Relaxed structures: amorphous SiO2/HfO2 with an oxide layer of 50% Ca and 50% Ge

Each slab has the added oxide between SiO2 below and HfO2 above. Learned potentials melted, quenched and relaxed it. DFT then relaxed only its middle, for up to 12 steps.

A slab (Ca4Ge4Hf24O108Si24), relaxed in r2SCAN:
164
Lattice="10.5 0 0 0 10.5 0 0 0 29" pbc="T T F"
O 7.506 3.908 5.309
O 5.923 6.235 5.499
O 10.264 2.8 5.587
Si 8.931 3.667 6.095
O 4.933 3.802 6.142
Si 6.281 4.722 6.07
O 3.517 6.931 6.128
O 5.306 8.948 6.141
O 1.143 0.468 6.217
O 2.437 2.69 6.223
O 4.754 1.205 6.434
O 9.44 5.187 6.405
Si 5.055 7.336 6.364
Si 0.943 2.064 6.502
O 1.452 8.335 6.623
Si 3.985 2.627 6.771
O 1.377 5.684 6.948
Si 2.263 7.018 7.131
Si 4.836 10.209 7.099
Si 1.723 9.815 7.201
O 8.547 2.899 7.478
O 3.308 9.922 7.527
O 6.855 5.044 7.56
Si 10.419 5.594 7.626
O 5.298 7.05 7.952
O 0.447 2.175 8.072
O 3.798 2.827 8.376
O 10.167 6.987 8.403
O 5.816 10.239 8.405
Si 6.586 6.3 8.544
O 7.691 7.498 8.609
O 1.031 9.946 8.623
Si 9.658 3 8.657
O 2.628 7.058 8.711
O 8.451 9.659 8.696
O 10.247 4.505 8.809
Si 9.127 8.143 8.965
Si 6.997 9.884 9.453
Si 4.371 2.926 9.84
O 6.023 3.044 9.852
O 6.49 5.75 10.035
O 9.318 2.586 10.185
Si 0.804 9.525 10.16
Si 2.641 7.261 10.326
O 9.981 8.567 10.299
O 6.404 8.681 10.415
O 7.303 0.555 10.525
O 3.703 1.721 10.628
O 4.222 4.387 10.592
O 2.102 8.74 10.64
Si 5.886 4.438 10.738
O 4.163 7.282 10.909
O 0.732 0.291 11.124
O 1.617 6.3 11.183
Si 5.133 8.481 11.4
O 4.36 9.888 11.452
Si 9.505 2.8 11.79
Si 4.148 0.9 11.941
Si 7.133 0.917 12.076
O 6.521 4.293 12.169
O 5.636 1.464 12.343
O 9.298 4.318 12.273
O 0.438 2.337 12.431
Si 1.2 0.907 12.548
O 8.314 1.932 12.551
O 2.8 1.012 12.853
Ge 1.167 6.431 12.884
O 5.619 8.199 12.928
O 7.376 10.179 13.115
O 1.763 4.911 13.436
O 4.315 3.28 13.564
O 10.047 6.367 13.588
O 1.811 7.88 13.651
O 0.613 0.052 13.791
Si 9.204 4.928 13.79
Si 6.192 9.411 13.941
Hf 5.942 4.53 14.059
O 7.724 5.548 14.17
Ge 3.154 4.365 14.283
O 4.995 10.307 14.356
O 4.343 5.729 14.464
Ge 1.113 9.167 14.76
O 9.573 3.913 14.963
Ca 4.181 7.896 15.052
O 6.625 8.59 15.25
Ca 4.289 1.638 15.435
Ca 8.361 1.987 15.411
O 6.414 3.28 15.485
Ca 8.496 7.255 15.464
O 10.134 8.834 15.581
O 2.782 3.474 15.692
O 2.585 9.338 15.659
O 7.957 0.318 17.17
O 4.603 0.113 17.323
O 4.648 8.079 17.318
O 8.175 8.279 17.336
O 4.635 2.765 17.448
O 8.213 2.951 17.399
O 1.154 5.314 17.369
O 4.681 5.262 17.391
O 1.095 0.053 17.496
O 1.045 2.813 17.476
O 8.208 5.577 17.569
O 1.121 8.065 17.632
Hf 6.439 9.257 17.567
Hf 2.823 3.923 17.715
Hf 6.357 3.934 17.69
Hf 9.938 9.162 17.746
Hf 9.945 4.043 17.778
Hf 2.85 9.241 17.793
Hf 4.63 1.345 18.946
Hf 8.124 1.384 18.912
Hf 4.677 6.596 18.889
Hf 1.083 1.403 18.952
Hf 1.148 6.544 18.962
Ge 8.042 6.644 19.049
O 6.532 7.673 19.028
O 6.402 2.486 19.145
O 9.662 7.539 19.129
O 2.869 2.461 19.16
O 9.829 2.472 19.204
O 2.965 7.708 19.171
O 6.392 10.398 19.309
O 10.082 5.083 19.437
O 2.904 5.21 19.355
O 6.439 5.207 19.373
O 9.776 10.416 19.361
O 2.932 10.46 19.403
O 1.147 1.068 21.049
O 4.648 1.072 21.049
O 8.148 1.067 21.05
O 1.146 6.315 21.033
O 4.644 6.319 21.032
O 8.15 6.316 21.036
O 1.147 3.786 21.233
O 4.649 3.79 21.236
O 8.151 3.786 21.231
O 1.146 9.041 21.24
O 4.648 9.044 21.243
O 8.146 9.04 21.24
Hf 2.897 4.902 21.514
Hf 6.401 4.902 21.512
Hf 9.899 4.903 21.515
Hf 2.897 10.155 21.531
Hf 6.398 10.156 21.533
Hf 9.897 10.155 21.532
Hf 1.148 2.318 22.631
Hf 4.649 2.32 22.631
Hf 8.15 2.32 22.63
Hf 1.146 7.561 22.622
Hf 4.646 7.562 22.622
Hf 8.147 7.564 22.623
O 2.898 1.02 23.006
O 6.398 1.023 23.008
O 9.901 1.021 23.008
O 2.897 3.463 23.047
O 6.401 3.465 23.046
O 9.897 3.465 23.049
O 2.896 6.265 22.99
O 6.395 6.268 22.986
O 9.9 6.266 22.991
O 2.895 8.706 23.051
O 6.398 8.708 23.055
O 9.895 8.708 23.053

A slab (Ca4Ge4Hf24O108Si24), relaxed in r2SCAN:
164
Lattice="10.5 0 0 0 10.5 0 0 0 29" pbc="T T F"
O 0.204 5.249 5.29
O 2.096 7.242 5.423
O 9.776 2.42 5.545
O 10 7.893 5.646
O 7.37 8.236 5.628
O 7.091 1.838 5.691
O 4.869 7.239 5.759
O 8.949 10.359 5.754
Si 0.604 6.722 5.911
Si 10.411 3.842 6.127
Si 8.625 1.405 6.177
Si 8.78 8.806 6.227
O 4.255 3.054 6.295
Si 3.409 7.758 6.268
O 3.461 9.398 6.293
Si 6.324 7.329 6.481
Si 5.748 2.313 6.578
O 1.421 3.504 6.71
O 7.015 5.874 6.67
O 9.135 4.276 7.04
O 5.224 0.851 7.099
Si 2.862 2.906 7.217
Si 3.783 0.12 7.324
O 2.651 1.291 7.286
O 6.499 3.457 7.45
Si 7.624 4.631 7.494
O 0.657 6.54 7.528
O 3.221 7.095 7.746
O 8.755 1.414 7.82
O 6.136 8.044 7.945
O 8.639 8.682 7.875
Si 1.826 6.92 8.569
O 3.176 3.6 8.675
Si 7.291 8.768 8.835
O 3.758 9.966 8.785
O 7.843 4.937 9.058
O 7.026 10.352 9.082
Si 8.434 0.715 9.211
O 1.123 8.254 9.264
O 2.055 5.761 9.682
O 9.7 10.314 9.741
Si 2.722 4.321 10.044
O 8.034 1.935 10.19
Si 0.494 9.422 10.219
O 7.486 8.101 10.29
Si 3.279 9.959 10.319
O 1.726 10.458 10.433
Si 8.37 5.212 10.551
O 1.676 3.329 10.827
O 9.819 5.717 10.796
O 3.411 8.446 10.864
O 3.918 4.6 11.133
O 4.248 0.39 11.181
Ge 7.107 1.574 11.618
O 7.421 4.896 11.735
O 0.074 8.749 11.652
Si 7.051 8.719 11.76
O 7.081 10.336 11.78
O 5.597 2.352 11.873
O 5.638 8.067 12.111
Si 1.789 2.928 12.414
Si 4.004 8.124 12.367
Si 4.47 1.299 12.514
Ca 0.584 6.115 12.604
O 3.262 6.67 12.638
Si 3.682 5.102 12.681
O 3.04 2.003 12.787
O 8.226 2.234 12.773
O 8.24 8.326 12.791
O 0.416 2.242 12.893
Si 9.717 8.95 13.037
O 2.217 4.394 13.084
O 3.584 9.241 13.396
O 9.733 0.015 13.516
Si 9.524 1.677 13.552
O 5.16 0.769 13.844
O 4.846 4.875 13.769
Ca 7.86 4.399 13.87
O 10.089 4.756 14.119
O 10.439 7.91 14.055
O 5.116 7.576 14.636
O 9.236 2.126 15.041
Hf 5.031 9.544 14.951
Ge 5.175 5.977 15.212
O 6.847 5.576 15.558
O 6.94 9.544 15.644
Ge 0.224 4.388 15.734
Ca 0.294 0.696 15.84
Ge 0.248 7.66 15.853
O 1.274 2.94 15.992
O 1.07 6.068 15.958
O 1.096 9.125 16.19
O 3.907 5.764 16.365
O 3.789 9.769 16.392
O 9.233 4.447 16.719
O 9.207 7.572 16.689
Ca 7.96 2.385 17.298
O 9.16 0.406 17.372
Hf 7.9 5.914 17.431
Hf 7.686 9.497 17.442
O 6.508 0.591 17.801
O 1.176 0.729 17.847
O 6.749 7.604 17.8
O 6.774 4.312 17.906
O 1.146 4.386 17.94
Hf 2.655 5.792 17.918
Hf 2.544 9.615 17.905
Hf 2.213 2.547 18.021
O 1.761 7.633 18.119
O 3.693 3.852 18.346
O 3.564 1.085 18.467
O 9.306 5.996 19.014
O 9.349 2.463 19.146
O 4.127 9.149 19.081
O 9.252 9.155 19.148
Hf 10.187 0.51 19.233
O 4.152 6.191 19.17
Hf 5.292 0.572 19.338
Hf 5.408 4.321 19.342
Hf 10.329 4.226 19.436
Hf 0.121 7.657 19.408
Hf 5.495 7.691 19.421
O 6.083 2.44 19.833
O 1.336 2.582 19.821
O 1.208 9.513 19.81
O 1.245 5.9 19.921
O 6.577 5.951 19.922
O 6.556 9.45 19.869
O 0.062 0.702 21.496
O 5.311 0.701 21.497
O 0.062 4.201 21.493
O 5.311 4.202 21.499
O 0.06 7.707 21.495
O 5.311 7.7 21.495
O 2.59 0.706 21.69
O 7.84 0.699 21.696
O 2.59 4.205 21.692
O 7.838 4.198 21.692
O 2.589 7.707 21.687
O 7.839 7.702 21.694
Hf 6.724 2.448 21.982
Hf 1.476 2.455 21.978
Hf 1.475 5.956 21.976
Hf 6.725 5.95 21.98
Hf 1.472 9.456 21.976
Hf 6.725 9.451 21.981
Hf 4.059 0.702 23.082
Hf 9.312 0.7 23.084
Hf 4.061 4.203 23.083
Hf 9.312 4.2 23.079
Hf 4.059 7.704 23.079
Hf 9.312 7.703 23.081
O 0.108 5.955 23.449
O 5.35 9.451 23.449
O 0.107 2.454 23.452
O 2.914 2.455 23.507
O 5.356 2.451 23.455
O 8.165 2.451 23.509
O 2.915 5.956 23.503
O 5.357 5.955 23.455
O 8.167 5.95 23.504
O 0.103 9.456 23.451
O 2.908 9.455 23.506
O 8.16 9.452 23.514

A slab (Ca4Ge4Hf24O108Si24), relaxed in r2SCAN:
164
Lattice="10.5 0 0 0 10.5 0 0 0 29" pbc="T T F"
O 7.592 0.254 5.407
O 5.003 0.852 5.397
O 8.409 8.034 5.412
O 10.147 10.115 5.633
O 2.281 0.068 5.683
O 4.732 4.597 5.847
O 7.334 5.437 5.784
Si 8.635 9.6 5.934
O 6.743 2.852 5.952
Si 6.46 1.243 6.067
O 2.041 4.934 6.12
Si 3.574 0.929 6.195
O 3.147 2.494 6.15
O 9.927 5.965 6.217
Si 8.407 6.592 6.242
Si 6.264 4.363 6.402
Si 3.355 4.049 6.535
Si 0.918 10.482 6.581
Si 0.693 5.272 6.988
O 0.814 1.424 7.304
O 8.428 9.501 7.544
O 3.861 0.274 7.671
O 6.341 0.931 7.66
O 0.218 3.897 7.653
O 7.872 6.981 7.734
O 0.94 9.397 7.785
O 5.873 8.886 7.85
O 6.105 4.55 8.034
O 3.555 4.084 8.161
O 1.153 6.205 8.216
Si 7.405 8.448 8.239
Si 5.293 10.36 8.312
Si 0.314 2.493 8.394
O 9.287 2.164 8.787
Si 4.897 4.13 9.074
Si 0.545 9.495 9.363
O 3.137 7.223 9.623
O 9.595 10.162 9.601
O 1.33 2.528 9.664
Si 1.564 6.754 9.66
O 5.449 2.795 9.815
O 7.627 8.55 9.825
O 5.003 10.429 9.912
Si 9.046 1.114 10.016
O 0.606 8.015 9.958
O 1.546 10.476 10.191
O 4.601 5.108 10.302
O 7.498 1.193 10.408
O 5.581 7.425 10.645
Si 4.225 6.63 10.671
Si 1.134 1.418 10.838
O 1.487 5.742 10.942
Si 6.461 2.303 10.968
O 10.057 1.523 11.225
Si 6.889 8.181 11.208
Si 5.082 10.442 11.528
O 7.277 3.442 11.749
O 5.516 1.466 12.046
O 6.282 9.486 11.975
O 2.015 1.567 12.158
O 3.603 6.676 12.18
O 7.806 7.398 12.228
Si 2.017 6.21 12.439
O 3.742 10.101 12.369
O 1.08 7.439 12.866
Si 2.51 0.363 13.137
Si 7.966 3.59 13.233
O 8.809 2.22 13.597
O 8.819 4.875 13.572
O 2.17 5.182 13.639
O 9.47 8.75 13.711
O 1.382 9.881 13.672
Ge 8 7.705 13.988
Si 0.529 8.488 14.022
O 6.704 3.632 14.322
O 3.156 1.22 14.366
O 6.546 6.488 14.351
Ca 5.432 1.831 14.541
Ca 4.372 5.727 14.508
O 7.048 9.093 14.68
O 0.962 2.834 14.939
Ca 0.311 5.418 14.908
Ge 9.755 2.241 15.08
O 8.799 6.754 15.319
O 0.814 7.816 15.446
Hf 7.51 5.19 15.542
Ge 2.499 2.328 15.576
O 3.809 3.505 15.608
Ge 5.641 8.966 15.642
O 4.461 7.674 15.71
O 4.953 0.068 15.77
O 9.682 0.692 15.794
O 9.202 3.722 15.908
O 5.734 5.207 16.706
O 2.776 1.683 17.222
Ca 9.816 7.404 17.207
O 0.509 5.316 17.37
O 8.266 5.462 17.543
O 5.839 9 17.463
O 5.41 2.103 17.585
O 3.254 5.664 17.591
O 8.582 9.257 17.636
O 0.28 2.239 17.703
O 8.197 2.154 17.746
Hf 4.49 3.929 17.652
O 3.207 9.099 17.711
Hf 4.474 0.287 17.841
Hf 9.48 0.556 17.808
Hf 4.323 7.375 17.806
Hf 9.665 3.898 18.013
O 0.644 0.105 18.927
Hf 1.726 5.615 19.007
O 0.763 7.448 18.954
Hf 1.734 2.105 19.104
O 5.868 7.175 19.064
Hf 7.245 9.041 19.094
Hf 6.862 2.121 19.175
O 5.873 4.01 19.183
Hf 7.146 5.64 19.194
Hf 1.868 9.049 19.211
O 5.899 0.255 19.269
O 3.159 3.675 19.302
O 0.645 3.915 19.51
O 8.379 0.379 19.63
O 3.168 0.477 19.554
O 3.209 7.328 19.604
O 8.359 7.346 19.631
O 8.397 3.889 19.658
O 2.015 2.104 21.242
O 2.012 5.608 21.247
O 2.01 9.099 21.242
O 7.264 2.108 21.253
O 7.259 5.61 21.259
O 7.258 9.103 21.255
O 4.544 2.103 21.443
O 9.791 2.105 21.448
O 4.542 5.604 21.44
O 9.788 5.605 21.447
O 4.54 9.101 21.448
O 9.787 9.101 21.451
Hf 3.43 0.352 21.726
Hf 8.678 0.353 21.737
Hf 3.428 3.853 21.725
Hf 8.676 3.854 21.74
Hf 3.425 7.352 21.728
Hf 8.672 7.353 21.742
Hf 0.768 2.101 22.831
Hf 6.013 2.102 22.837
Hf 0.763 5.602 22.833
Hf 6.008 5.603 22.84
Hf 0.767 9.099 22.832
Hf 6.012 9.101 22.84
O 2.061 0.35 23.196
O 7.308 0.355 23.208
O 2.062 3.849 23.199
O 7.308 3.85 23.214
O 2.062 7.355 23.206
O 7.308 7.357 23.22
O 4.866 0.354 23.259
O 10.121 0.353 23.26
O 4.865 3.855 23.257
O 10.12 3.855 23.262
O 4.865 7.349 23.259
O 10.119 7.35 23.264

A slab (Ca4Ge4Hf24O108Si24), relaxed in r2SCAN:
164
Lattice="10.5 0 0 0 10.5 0 0 0 29" pbc="T T F"
O 1.678 7.81 5.28
O 2.26 10.498 5.513
O 1.025 2.388 5.723
O 9.948 6.637 5.745
O 1.518 5.007 5.778
O 4.038 8.484 5.932
Si 2.509 8.99 6.038
O 7.526 5.428 6.051
Si 1.042 6.544 6.062
Si 2.102 1.363 6.388
O 3.497 2.172 6.378
O 5.216 6.1 6.413
O 5.687 0.768 6.538
O 5.747 3.474 6.453
Si 0.705 3.779 6.498
O 9.637 4.157 6.471
Si 9.001 5.64 6.6
Si 6.244 4.941 6.899
Si 4.938 7.596 6.941
Si 4.978 2.168 6.993
O 6.199 8.6 7.213
O 2.074 9.091 7.591
O 1.365 6.654 7.661
Si 6.011 10.142 7.679
O 1.629 1.094 7.937
O 0.963 3.523 8.1
O 8.922 6.267 8.092
O 7.383 0.137 8.347
O 4.189 7.248 8.309
O 9.574 1.588 8.396
O 6.573 4.87 8.506
O 4.911 2.234 8.636
Si 1.471 7.997 8.586
Si 0.591 2.062 8.74
O 4.709 10.22 8.705
O 10.448 8.305 9.013
Si 8.236 1.189 9.215
O 7.429 2.538 9.401
Si 9.367 7.127 9.369
Si 4.492 1.02 9.653
Si 6.909 3.985 9.82
Si 3.739 7.003 9.831
O 2.285 7.744 9.953
O 3.613 5.435 10.094
O 8.059 7.751 10.081
O 3.023 0.922 10.299
O 0.838 2.153 10.356
O 10.175 6.167 10.457
O 8.775 0.591 10.6
O 5.599 3.825 10.7
O 8.073 4.644 10.715
O 5.429 1.108 10.966
O 4.636 7.611 10.997
Si 2.216 1.981 11.228
Si 4.215 4.434 11.225
O 6.69 9.444 11.187
O 3.063 3.329 11.329
Si 9.203 5.407 11.566
Si 7.644 8.135 11.658
Si 9.33 0.11 11.997
Si 5.805 10.475 12.04
O 0.407 10.268 12.1
O 8.566 6.751 12.261
O 8.777 9.136 12.377
O 4.612 5.14 12.585
Ca 0.375 7.895 12.617
Si 4.864 7.984 12.554
O 4.589 9.59 12.667
O 2.068 1.58 12.805
O 9.898 4.655 12.769
O 6.455 7.627 12.807
O 9.007 1.23 13.135
O 6.47 0.692 13.322
Ge 1.361 0.182 13.602
O 4.001 7.25 13.708
O 2.006 9.12 13.839
Si 7.741 1.11 14.202
Ge 4.478 5.534 14.32
Ca 7.949 6.391 14.377
Ca 9.939 3.317 14.517
O 3.163 4.379 14.599
O 9.905 7.93 14.568
O 6.083 4.798 14.727
O 7.681 2.619 14.754
O 0.554 0.682 15.074
O 8.129 0.087 15.367
Ca 2.75 8.115 15.677
O 8.495 4.808 15.902
O 4.353 6.39 15.945
O 1.227 3.041 15.993
Ge 7.021 3.874 15.953
Hf 9.172 8.922 15.987
Ge 2.246 4.433 16.059
O 1.467 6.005 16.239
O 7.735 7.613 16.283
Hf 0.928 1.197 17.105
O 6.786 2.652 17.247
O 2.163 10.013 17.316
O 6.353 5.029 17.546
O 10.18 7.866 17.496
O 3.201 4.46 17.575
O 9.742 10.38 17.552
O 6.659 10.292 17.676
O 9.796 2.402 17.775
Hf 4.553 6.154 17.881
Hf 7.949 6.427 17.903
Hf 8.068 1.139 17.998
O 9.738 5.385 18.068
O 2.986 7.436 18.131
Hf 0.985 6.41 18.213
O 5.941 7.429 18.408
O 1.896 2.126 18.555
Hf 2.628 9.243 19.141
Hf 6.304 3.633 19.219
Hf 6.414 9.166 19.223
Hf 9.653 3.793 19.258
O 8.224 7.879 19.265
Hf 9.907 9.072 19.253
O 4.742 2.45 19.367
Hf 3.051 3.415 19.354
O 7.97 2.499 19.537
O 1.134 4.808 19.622
O 1.02 7.824 19.633
O 4.506 9.86 19.643
O 7.954 5.028 19.701
O 4.604 5.061 19.685
O 1.003 10.363 19.749
O 8.179 10.385 19.727
O 2.816 3.858 21.381
O 6.318 3.858 21.383
O 9.818 3.86 21.384
O 2.818 9.108 21.37
O 6.315 9.11 21.371
O 9.818 9.113 21.369
O 2.817 1.134 21.565
O 6.317 1.135 21.568
O 9.817 1.139 21.566
O 2.818 6.382 21.576
O 6.318 6.383 21.574
O 9.818 6.385 21.564
Hf 1.066 0.02 21.852
Hf 4.566 0.018 21.851
Hf 8.067 0.021 21.851
Hf 1.066 5.268 21.865
Hf 4.567 5.268 21.866
Hf 8.068 5.267 21.866
Hf 2.817 2.6 22.961
Hf 6.317 2.6 22.963
Hf 9.818 2.601 22.964
Hf 2.818 7.856 22.957
Hf 6.318 7.857 22.957
Hf 9.818 7.855 22.951
O 1.068 3.894 23.337
O 4.566 3.893 23.335
O 8.066 3.893 23.339
O 1.066 9.146 23.323
O 4.565 9.147 23.324
O 8.064 9.146 23.32
O 1.067 1.451 23.383
O 4.565 1.452 23.381
O 8.067 1.451 23.385
O 1.063 6.706 23.387
O 4.568 6.707 23.39
O 8.071 6.707 23.387

A slab (Ca4Ge4Hf24O108Si24), relaxed in r2SCAN:
164
Lattice="10.5 0 0 0 10.5 0 0 0 29" pbc="T T F"
O 0.426 2.668 5.235
O 5.72 2.302 5.3
O 3.056 2.138 5.357
O 8.345 2.953 5.387
O 6.562 4.777 5.865
Si 6.883 3.196 5.995
Si 4.426 1.811 6.148
Si 9.728 3.36 6.095
Si 1.737 2.535 6.191
O 10.031 4.957 6.22
O 4.343 6.039 6.19
O 3.531 8.483 6.268
O 1.696 6.511 6.369
O 4.562 0.267 6.524
Si 3.181 6.99 6.77
Si 5.746 5.693 6.914
O 1.871 3.975 6.959
Si 0.891 5.282 7.06
O 1.403 1.349 7.267
O 6.633 6.939 7.402
Si 4.098 9.515 7.391
O 4.299 2.592 7.571
O 6.863 2.815 7.59
O 9.836 2.84 7.65
O 9.449 0.381 8.124
Si 0.095 1.511 8.222
O 5.412 4.876 8.276
O 5.341 8.984 8.28
Si 5.512 3.273 8.39
O 3.284 7.019 8.404
O 7.892 8.933 8.452
O 2.936 9.624 8.542
O 0.522 5.616 8.599
Si 6.588 8.017 8.606
Si 8.52 10.193 9.245
Si 2.646 8.236 9.374
O 1.037 7.954 9.54
O 0.599 1.813 9.692
O 7.3 0.602 9.847
O 5.339 2.879 9.911
Si 0.317 6.52 9.91
O 6.666 7.166 10.011
O 9.177 6.394 10.089
O 9.421 9.894 10.589
Si 7.714 6.142 10.738
O 3.373 8.327 10.809
O 7.036 4.636 10.947
Si 1.047 2.313 11.13
O 2.337 3.305 11.139
O 5.222 10.112 11.155
Si 6.537 0.508 11.288
Si 5.937 3.449 11.29
O 1.042 6.069 11.274
O 10.235 3.056 11.791
O 1.508 0.965 11.915
O 6.448 2.026 11.919
Si 4.282 9.016 11.985
O 4.736 4.093 12.204
Si 9.112 10.004 12.179
O 7.922 6.557 12.294
O 7.48 10.167 12.341
Si 3.143 3.677 12.516
Si 1.425 6.283 12.876
O 4.987 7.958 12.944
O 9.57 8.615 12.863
O 3.511 10.071 12.993
O 9.585 0.753 13.094
Si 2.482 0.789 13.204
O 2.406 4.96 13.175
Si 9.043 7.146 13.339
O 3.212 2.271 13.37
Ge 9.678 2.565 13.382
O 2.015 7.638 13.419
O 10.357 6.216 13.552
Ca 6.125 6.173 13.819
O 8.116 2.919 14.029
O 0.596 2.844 14.36
O 1.641 0.302 14.507
O 8.136 7.227 14.643
Ca 7.795 0.562 14.775
Ca 3.835 8.195 15.084
Ge 0.895 1.575 15.549
O 6.232 4.683 15.517
Ca 0.507 7.986 15.564
O 5.87 7.26 15.787
Ge 7.518 3.534 15.857
O 2.291 6.672 15.87
O 6.311 9.778 15.86
O 8.983 9.227 15.975
O 9.816 1.14 16.106
O 9.072 4.304 16.126
Ge 7.437 8.257 16.131
O 6.885 1.94 16.258
O 2.154 1.687 16.699
Hf 5.756 5.872 17.325
O 7.814 6.84 17.36
O 0.265 6.784 17.547
O 4.099 7.155 17.55
Hf 2.335 5.844 17.592
O 0.768 9.374 17.629
O 4.076 4.583 17.689
Hf 6.062 0.239 17.771
O 0.772 4.309 17.784
O 4.065 9.952 17.793
Hf 9.385 10.449 17.786
O 7.296 4.327 17.874
Hf 9.379 5.277 17.859
O 7.52 9.248 17.895
Hf 2.205 0.316 18.225
O 7.92 1.154 18.576
O 0.258 1.21 18.688
O 5.491 1.944 18.74
O 5.889 6.918 19.221
Hf 4.129 8.277 19.212
Hf 7.336 2.944 19.306
Hf 0.799 3.023 19.32
Hf 4.09 3.318 19.295
O 2.297 7.038 19.265
Hf 0.502 7.98 19.263
O 2.623 1.877 19.367
Hf 7.627 7.891 19.385
O 9.317 3.871 19.552
O 9.287 6.727 19.575
O 9.407 9.365 19.664
O 5.812 9.53 19.71
O 2.352 4.336 19.834
O 2.336 9.488 19.795
O 5.809 4.198 19.907
O 7.595 3.05 21.434
O 0.585 3.052 21.434
O 4.088 3.052 21.431
O 0.585 8.303 21.423
O 4.087 8.304 21.424
O 7.59 8.299 21.426
O 0.585 0.33 21.618
O 4.089 0.33 21.62
O 7.588 0.327 21.615
O 0.583 5.577 21.626
O 4.085 5.576 21.627
O 7.588 5.576 21.626
Hf 2.333 4.463 21.916
Hf 5.836 4.464 21.918
Hf 9.335 4.459 21.921
Hf 2.335 9.716 21.904
Hf 5.837 9.713 21.907
Hf 9.336 9.71 21.904
Hf 0.585 1.795 23.013
Hf 4.088 1.799 23.013
Hf 7.589 1.792 23.013
Hf 7.586 7.049 23.012
Hf 0.584 7.051 23.01
Hf 4.083 7.052 23.01
O 2.336 0.648 23.432
O 5.84 0.648 23.436
O 9.335 0.643 23.434
O 2.338 3.09 23.388
O 5.835 3.09 23.387
O 9.337 3.087 23.396
O 2.333 5.902 23.44
O 5.835 5.904 23.44
O 9.334 5.9 23.443
O 2.333 8.343 23.376
O 5.832 8.344 23.382
O 9.336 8.342 23.382

A slab (Ca4Ge4Hf24O108Si24), relaxed in r2SCAN:
164
Lattice="10.5 0 0 0 10.5 0 0 0 29" pbc="T T F"
O 8.34 2.939 5.36
O 9.342 5.638 5.6
O 2.795 9.296 5.791
O 4.373 0.968 5.948
O 0.24 7.899 5.924
O 0.444 3.66 5.958
Si 9.357 4.074 6.046
O 2.63 5.498 6.065
O 7.881 7.636 6.321
O 5.598 9.187 6.371
O 5.832 3.13 6.489
Si 9.432 7.019 6.467
Si 4.148 9.952 6.496
O 2.979 3.093 6.565
Si 1.805 4.212 6.69
O 5.072 6.774 6.658
Si 1.552 8.604 6.663
Si 4.413 2.364 6.797
Si 7.42 2.819 6.769
Si 6.339 7.835 6.935
Si 3.541 6.37 7.113
O 8.438 3.956 7.444
O 2.469 7.542 7.528
O 0.802 9.751 7.527
O 7.462 1.465 7.702
O 9.897 6.681 8.008
O 1.189 4.68 8.147
O 3.784 10.035 8.088
O 4.423 2.023 8.385
O 3.766 5.393 8.388
O 6.7 7.83 8.512
Si 0.62 0.262 8.766
O 9.77 1.144 8.753
O 1.883 1.278 8.767
Si 3.447 0.871 8.95
Si 0.252 5.694 9.008
Si 8.202 1.289 9.156
O 7.613 10.425 9.747
O 7.815 2.686 9.939
O 5.436 3.985 9.852
Si 4.372 5.206 9.864
O 7.471 5.538 9.871
Si 6.688 6.975 9.889
O 0.521 9.652 9.927
O 1.294 6.537 10.011
O 9.949 4.806 10.115
Si 6.981 4.024 10.346
O 5.167 6.577 10.279
O 3.532 0.53 10.569
O 3.177 4.982 10.889
O 7.255 8.019 10.999
Si 7.65 9.589 11.13
Si 2.097 6.12 11.388
Si 0.275 9.536 11.528
Si 10.151 4.67 11.717
O 9.135 9.703 11.8
O 1.169 0.348 12.021
Si 2.806 0.323 12.042
O 6.901 4.013 11.97
O 9.942 3.13 12.126
O 6.62 10.323 12.134
O 0.681 8.176 12.248
O 1.049 5.228 12.258
O 9.078 5.653 12.531
O 2.994 6.899 12.512
O 3.174 9.423 12.709
O 3.374 1.461 13.036
Ge 7.752 4.769 13.293
O 8.457 1.187 13.416
Si 6.967 0.587 13.506
Si 3 8.132 13.634
Ge 9.699 2.394 13.736
O 5.938 1.761 13.89
Ca 10.045 7.422 13.967
O 4.172 3.651 14.145
Si 4.328 2.08 14.171
Ca 4.578 5.82 14.197
O 8.664 3.711 14.39
O 6.753 5.454 14.48
O 4.258 7.947 14.574
O 0.546 2.004 14.695
O 1.69 7.883 14.668
O 6.976 9.983 14.71
Ca 2.046 3.516 15.501
O 4.048 1.658 15.715
Ca 6.878 3.258 15.689
O 0.191 5.718 15.73
O 9.48 8.984 15.655
Ge 8.288 10.242 15.829
O 3.039 5.515 15.915
Ge 1.706 6.68 15.994
O 8.485 1.456 16.131
O 0.387 3.48 17.447
O 0.594 7.284 17.39
O 5.594 3.575 17.463
O 8.312 3.717 17.512
O 7.945 9.869 17.521
Hf 9.751 5.305 17.617
O 8.462 6.948 17.644
O 5.543 7.005 17.59
O 5.488 10.469 17.558
O 0.051 0.085 17.726
O 3.073 3.476 17.651
O 3.045 7.197 17.678
O 2.98 10.447 17.693
Hf 4.272 1.669 17.78
Hf 9.668 1.939 17.803
Hf 4.427 5.22 17.881
Hf 9.662 8.7 17.904
Hf 4.407 8.794 17.976
Hf 1.609 0.073 19.147
Hf 1.729 3.526 19.123
Hf 6.997 3.552 19.107
Hf 7.042 6.977 19.103
Hf 6.889 10.484 19.132
O 5.833 1.786 19.231
O 0.604 5.337 19.176
Hf 1.708 7.097 19.216
O 8.363 1.72 19.403
O 0.582 1.861 19.393
O 5.85 5.24 19.382
O 5.82 8.738 19.409
O 0.588 8.761 19.423
O 3.133 5.31 19.541
O 3.103 1.757 19.556
O 8.388 5.236 19.568
O 3.143 8.714 19.6
O 8.388 8.717 19.616
O 1.979 0.01 21.246
O 7.23 0.01 21.236
O 1.979 3.509 21.245
O 7.231 3.508 21.235
O 1.98 7.008 21.246
O 7.231 7.008 21.235
O 4.505 0.004 21.441
O 9.757 0.004 21.437
O 4.505 3.504 21.441
O 9.758 3.506 21.436
O 4.505 7.003 21.439
O 9.758 7.006 21.434
Hf 3.392 1.755 21.733
Hf 8.644 1.755 21.721
Hf 3.392 5.254 21.732
Hf 8.644 5.255 21.72
Hf 3.393 8.754 21.731
Hf 8.645 8.754 21.72
Hf 0.727 0.003 22.828
Hf 5.981 0.003 22.823
Hf 0.727 3.504 22.828
Hf 5.981 3.503 22.822
Hf 0.727 7.004 22.828
Hf 5.981 7.003 22.821
O 2.021 1.758 23.205
O 7.274 1.757 23.193
O 10.081 1.754 23.248
O 2.021 5.255 23.204
O 7.274 5.256 23.191
O 10.08 5.255 23.25
O 2.022 8.757 23.202
O 7.273 8.756 23.19
O 4.834 1.753 23.253
O 4.834 5.254 23.253
O 4.834 8.753 23.253
O 10.08 8.753 23.25
